Relaxed structures from a DFT study of an adlayer of WCp on W(110)

They can include metastable forms and reference structures, such as a clean host or a free molecule. Learned potentials proposed many of the starting structures, and made any amorphous part.

A slab (C45H45W109), relaxed in rev-vdW-DF2 with the first 50 atoms held:
199
Lattice="13.7347 0 0 -4.5782 12.9492 0 0 0 27.5" pbc="T T F"
W 0 0 6
W 2.747 0 6
W 5.494 0 6
W 8.241 0 6
W 10.988 0 6
W -0.916 2.59 6
W 1.831 2.59 6
W 4.578 2.59 6
W 7.325 2.59 6
W 10.072 2.59 6
W -1.831 5.18 6
W 0.916 5.18 6
W 3.663 5.18 6
W 6.41 5.18 6
W 9.156 5.18 6
W -2.747 7.769 6
W 0 7.769 6
W 2.747 7.769 6
W 5.494 7.769 6
W 8.241 7.769 6
W -3.663 10.359 6
W -0.916 10.359 6
W 1.831 10.359 6
W 4.578 10.359 6
W 7.325 10.359 6
W 0.916 1.295 8.243
W 3.663 1.295 8.243
W 6.41 1.295 8.243
W 9.157 1.295 8.243
W 11.903 1.295 8.243
W 0 3.885 8.243
W 2.747 3.885 8.243
W 5.494 3.885 8.243
W 8.241 3.885 8.243
W 10.988 3.885 8.243
W -0.916 6.475 8.243
W 1.831 6.475 8.243
W 4.578 6.475 8.243
W 7.325 6.475 8.243
W 10.072 6.475 8.243
W -1.831 9.064 8.243
W 0.916 9.064 8.243
W 3.663 9.064 8.243
W 6.409 9.064 8.243
W 9.157 9.064 8.243
W -2.747 11.654 8.243
W 0 11.654 8.243
W 2.747 11.654 8.243
W 5.494 11.654 8.243
W 8.241 11.654 8.243
W 0.914 5.189 10.442
W 9.153 5.167 10.443
W -0.917 10.354 10.428
W 4.603 10.359 10.447
W -0.002 0.008 10.542
W 2.736 0.013 10.481
W 5.479 0.017 10.473
W 8.249 0.002 10.492
W -0.907 2.577 10.48
W 1.843 2.579 10.484
W 4.583 2.581 10.525
W 7.311 2.583 10.514
W 10.067 2.562 10.474
W -1.832 5.2 10.469
W 3.646 5.17 10.476
W 6.41 5.186 10.476
W -0.001 7.766 10.511
W 2.74 7.768 10.484
W 5.498 7.79 10.471
W 8.242 7.769 10.496
W 10.978 7.767 10.511
W 1.844 10.348 10.475
W -3.664 10.361 10.513
W 7.33 10.363 10.499
W 6.43 12.946 10.534
W 0.014 3.896 12.573
W 10.963 3.927 12.57
W 4.55 6.479 12.639
W 0.056 11.608 12.577
W 2.828 11.627 12.557
W 2.737 3.904 12.708
W 8.196 3.865 12.7
W 5.53 3.975 12.745
W 1.79 6.459 12.73
W 7.283 6.49 12.663
W 9.967 6.462 12.708
W 6.399 9.038 12.702
W -1.767 9.115 12.677
W 0.964 9.05 12.688
W 3.708 9.097 12.708
W -2.686 11.637 12.705
W 5.533 11.678 12.717
W 6.396 1.233 12.776
W 0.933 1.261 12.783
W 3.66 1.316 12.776
W 9.175 1.325 12.775
W 11.927 1.361 12.847
W -0.95 6.488 12.76
W 9.153 9.052 12.78
W 8.224 11.533 12.762
C 0.428 12.914 14.34
C -0.357 2.571 14.386
C 11.216 5.223 14.405
H -0.256 3.72 14.536
H 11.245 4.051 14.463
H 0.39 11.736 14.494
W 10.96 7.816 14.729
W 7.284 2.563 14.832
W 3.662 5.311 14.796
W 2.759 7.883 14.826
W 4.633 2.822 14.889
W 5.389 7.451 14.857
W -3.37 10.332 14.942
H 3.749 11.527 14.911
W 9.146 12.645 14.878
H 2.885 0.201 15.022
C 6.299 0.451 15.014
H 1.794 2.259 15.009
H 9.082 5.216 14.95
H -0.332 5.701 14.991
W 6.489 12.947 14.984
C 3.888 0.619 15.097
C 0.779 1.854 15.072
C 12.101 2.099 15.124
C 10.021 5.745 15.11
C -1.402 5.909 15.147
H -0.071 9.028 15.066
H 2.423 12.593 15.218
H 5.803 10.041 15.286
H 11.38 2.86 15.397
H 8.102 6.587 15.363
H 1.917 10.798 15.566
C 4.523 11.802 15.62
C 0.809 8.864 15.701
C 5.637 10.96 15.831
H 1.081 4.174 15.899
C 7.304 6.931 15.998
H 7.723 9.121 15.962
C 1.85 9.8 15.976
C 5.846 1.22 16.224
H 7.875 4.355 16.243
H -0.625 10.979 16.175
C 4.417 1.121 16.334
C 0.297 1.295 16.316
C 12.595 1.309 16.276
C 7.092 8.306 16.312
H 3.306 2.872 16.435
C 10.408 6.326 16.379
C -1.919 6.38 16.404
H 10.389 3.634 16.499
H 0.52 6.772 16.485
C 1.071 7.697 16.478
C -1.652 10.784 16.463
C 4.595 12.905 16.521
H 8.486 0.787 16.644
C 3.242 3.996 16.601
H 6.14 5.089 16.575
C 6.276 6.163 16.62
C 1.808 4.363 16.68
C 8.159 3.432 16.79
C -2.198 9.505 16.808
C -2.631 11.767 16.768
H -2.434 12.824 16.819
H -1.593 8.615 16.933
C 2.751 9.209 16.895
C 6.424 11.531 16.867
H 6.444 1.28 17.133
C 9.574 3.318 17.135
C 5.936 8.37 17.136
H 0.863 1.235 17.245
H 12.062 1.317 17.221
H 9.726 6.537 17.201
H -1.319 6.71 17.249
C 2.262 7.912 17.215
C -3.816 11.105 17.221
H 3.876 1.218 17.278
C 5.436 7.063 17.322
H 3.629 9.693 17.302
C 10.187 9.706 17.253
H 7.294 11.072 17.318
C 5.755 12.714 17.305
H 9.502 8.935 17.596
H 5.519 9.265 17.58
H 9.046 11.604 17.629
C 3.763 4.327 17.94
C 1.536 4.843 17.944
H 4.583 6.772 17.92
H 2.689 7.198 17.908
C 7.459 3.131 18.04
H 10.632 0.423 18.113
H 6.382 3.157 18.179
H 4.793 4.191 18.256
H 0.561 5.172 18.306
C 9.694 2.879 18.432
C 2.743 4.82 18.719
C 8.375 2.745 18.991
H 10.63 2.711 18.966
H 2.834 5.147 19.755
H 8.142 2.411 20.001

A slab (W100), relaxed in rev-vdW-DF2 with the first 50 atoms held:
100
Lattice="13.7347 0 0 -4.5782 12.9492 0 0 0 27.5" pbc="T T F"
W 0 0 6
W 2.747 0 6
W 5.494 0 6
W 8.241 0 6
W 10.988 0 6
W -0.916 2.59 6
W 1.831 2.59 6
W 4.578 2.59 6
W 7.325 2.59 6
W 10.072 2.59 6
W -1.831 5.18 6
W 0.916 5.18 6
W 3.663 5.18 6
W 6.41 5.18 6
W 9.156 5.18 6
W -2.747 7.769 6
W 0 7.769 6
W 2.747 7.769 6
W 5.494 7.769 6
W 8.241 7.769 6
W -3.663 10.359 6
W -0.916 10.359 6
W 1.831 10.359 6
W 4.578 10.359 6
W 7.325 10.359 6
W 0.916 1.295 8.243
W 3.663 1.295 8.243
W 6.41 1.295 8.243
W 9.157 1.295 8.243
W 11.903 1.295 8.243
W 0 3.885 8.243
W 2.747 3.885 8.243
W 5.494 3.885 8.243
W 8.241 3.885 8.243
W 10.988 3.885 8.243
W -0.916 6.475 8.243
W 1.831 6.475 8.243
W 4.578 6.475 8.243
W 7.325 6.475 8.243
W 10.072 6.475 8.243
W -1.831 9.064 8.243
W 0.916 9.064 8.243
W 3.663 9.064 8.243
W 6.409 9.064 8.243
W 9.157 9.064 8.243
W -2.747 11.654 8.243
W 0 11.654 8.243
W 2.747 11.654 8.243
W 5.494 11.654 8.243
W 8.241 11.654 8.243
W 0 0 10.488
W 2.747 0 10.488
W 5.494 0 10.489
W 8.241 0 10.488
W 10.988 0 10.489
W -0.916 2.59 10.489
W 1.831 2.59 10.488
W 4.578 2.59 10.488
W 7.325 2.59 10.489
W 10.072 2.59 10.489
W -1.831 5.18 10.488
W 0.916 5.18 10.489
W 3.663 5.18 10.488
W 6.41 5.18 10.488
W 9.157 5.18 10.489
W -2.747 7.77 10.489
W 0 7.77 10.489
W 2.747 7.769 10.488
W 5.494 7.769 10.488
W 8.241 7.77 10.488
W -3.663 10.36 10.488
W -0.916 10.359 10.488
W 1.831 10.359 10.489
W 4.578 10.359 10.488
W 7.325 10.359 10.489
W 0.915 1.295 12.653
W 3.663 1.295 12.653
W 6.41 1.295 12.653
W 9.156 1.295 12.653
W 11.903 1.296 12.653
W 0 3.885 12.653
W 2.747 3.885 12.653
W 5.494 3.885 12.653
W 8.241 3.885 12.653
W 10.988 3.885 12.653
W -0.916 6.475 12.654
W 1.831 6.475 12.653
W 4.578 6.475 12.653
W 7.325 6.475 12.653
W 10.072 6.475 12.653
W -1.831 9.065 12.653
W 0.916 9.064 12.653
W 3.663 9.064 12.653
W 6.41 9.064 12.653
W 9.156 9.065 12.653
W -2.747 11.654 12.653
W 0 11.654 12.653
W 2.747 11.654 12.653
W 5.494 11.654 12.653
W 8.24 11.655 12.653
